Relaxed structures: Pm-3m BaZrO3(100) on I4/mmm Ba2PbO4(001)

1 cell of BaZrO3(100) on 1 of Ba2PbO4(001), with [001] along [010]; the film is strained by +2.8% and +2.8% in the plane and −1.1% along its normal. The learned potential PET-MAD placed the film on the substrate, for up to three pairs of terminations. DFT then relaxed up to 6 Å on each side of the interface, with the rest of the substrate held and the rest of the film rigid, and the same atoms of each slab alone.

The interface (11 Ba, 27 O, 3 Pb and 5 Zr atoms), relaxed in r2SCAN+rVV10:
46
Lattice="4.3103 0 0 0 4.3103 0 0 0 51.2" pbc="T T F"
O 4.304 0.004 6.501
Ba 2.155 2.153 6.718
Pb 4.308 0.002 8.628
O 4.3 2.157 8.617
O 2.152 4.306 8.62
Ba 2.148 2.151 10.551
O 4.309 0.007 10.784
O 2.155 2.155 13.084
Ba 0 0 13.327
O 2.155 0 15.245
O 0 2.155 15.245
Pb 2.155 2.155 15.245
Ba 0 0 17.162
O 2.155 2.155 17.405
O 0.006 0.001 19.7
Ba 2.159 2.155 19.974
Pb 0.005 0 21.839
O 2.161 0 21.893
O 0.007 2.155 21.893
Ba 2.157 2.156 23.978
O 0.009 4.31 23.983
Zr 0.004 0.004 26.038
O 0.007 2.154 26.047
O 2.163 4.31 26.047
Ba 2.161 2.164 28.104
O 0.009 4.306 28.104
Zr 0.006 0.005 30.175
O 0.008 2.154 30.176
O 2.164 4.309 30.176
O 0.009 0.002 32.242
Ba 2.164 2.157 32.242
Zr 0.009 0.002 34.318
O 2.164 0.002 34.318
O 0.009 2.157 34.318
O 0.009 0.002 36.393
Ba 2.164 2.157 36.393
Zr 0.009 0.002 38.468
O 2.164 0.002 38.468
O 0.009 2.157 38.468
Ba 2.167 2.158 40.494
O 0.004 4.308 40.527
O 0.011 2.154 42.633
O 2.163 4.307 42.632
Zr 0.016 0.004 42.665
Ba 2.183 2.164 44.473
O 4.297 4.3 44.672

The strained slab of Pm-3m BaZrO3(100) alone (5 Ba, 15 O and 5 Zr atoms), relaxed in r2SCAN+rVV10:
25
Lattice="4.3103 0 0 0 4.3103 0 0 0 32" pbc="T T F"
O 2.169 0.011 6.736
O 0.014 2.18 6.736
Zr 0.016 4.286 6.749
Ba 2.171 2.149 8.596
O 0.013 0.012 8.695
Zr 0.015 0 10.796
O 2.168 0.006 10.79
O 0.013 2.162 10.79
O 0.014 0.004 12.841
Ba 2.169 2.159 12.841
Zr 0.014 0.004 14.916
O 2.169 0.004 14.916
O 0.014 2.159 14.916
O 0.014 0.004 16.991
Ba 2.169 2.159 16.991
Zr 0.014 0.004 19.066
O 2.169 0.004 19.066
O 0.014 2.159 19.066
O 0.009 0 21.125
Ba 2.173 2.16 21.092
O 0.017 2.156 23.231
O 2.168 4.309 23.23
Zr 0.021 0.006 23.263
Ba 2.189 2.166 25.071
O 4.302 4.302 25.271

The interface (11 Ba, 27 O, 3 Pb and 5 Zr atoms), relaxed in r2SCAN+rVV10:
46
Lattice="4.3103 0 0 0 4.3103 0 0 0 51.84" pbc="T T F"
O 4.304 0.004 6.704
Ba 2.155 2.153 6.921
Pb 4.308 0.002 8.831
O 4.3 2.157 8.82
O 2.152 4.306 8.822
Ba 2.148 2.151 10.754
O 4.309 0.007 10.987
O 2.155 2.155 13.287
Ba 0 0 13.53
O 2.155 0 15.448
O 0 2.155 15.448
Pb 2.155 2.155 15.448
Ba 0 0 17.365
O 2.155 2.155 17.608
O 0.005 0.003 19.914
Ba 2.156 2.154 20.155
Pb 0.003 0.001 22.069
O 2.158 0 22.07
O 0.004 2.156 22.07
Ba 2.159 2.156 23.983
O 0.004 0.002 24.224
O 2.157 2.159 26.575
Ba 0.01 0 26.776
Zr 2.165 2.157 28.631
O 2.163 0.002 28.665
O 0.006 2.156 28.665
O 2.16 2.156 30.731
Ba 0.007 0.006 30.761
O 2.162 0.003 32.795
O 0.007 2.158 32.795
Zr 2.162 2.158 32.795
Ba 0.007 0.003 34.87
O 2.162 2.158 34.87
O 2.162 0.003 36.945
O 0.007 2.158 36.945
Zr 2.162 2.158 36.945
Ba 0.007 0.003 39.02
O 2.162 2.158 39.02
O 2.163 0.004 41.073
O 0.011 2.155 41.074
Zr 2.155 2.155 41.063
O 2.168 2.156 43.167
Ba 0.001 0.001 43.273
O 0.016 2.154 45.13
Zr 2.153 2.159 45.114
O 2.167 4.308 45.13

The strained slab of Pm-3m BaZrO3(100) alone (5 Ba, 15 O and 5 Zr atoms), relaxed in r2SCAN+rVV10:
25
Lattice="4.3103 0 0 0 4.3103 0 0 0 32" pbc="T T F"
O 2.017 2.164 6.742
Ba 0.18 4.306 6.922
Zr 2.227 2.155 8.745
O 2.189 0.004 8.774
O 0.009 2.158 8.788
Ba 0.047 0.001 10.908
O 2.125 2.162 10.865
O 2.164 0.004 12.926
O 0.009 2.159 12.926
Zr 2.164 2.159 12.926
Ba 0.009 0.004 15.001
O 2.164 2.159 15.001
O 2.164 0.004 17.076
O 0.009 2.159 17.076
Zr 2.164 2.159 17.076
Ba 0.009 0.004 19.152
O 2.164 2.159 19.152
O 2.165 0.005 21.204
O 0.013 2.156 21.206
Zr 2.158 2.155 21.194
O 2.17 2.158 23.299
Ba 0.003 0.002 23.404
Zr 2.155 2.16 25.245
O 0.018 2.155 25.261
O 2.169 4.309 25.261
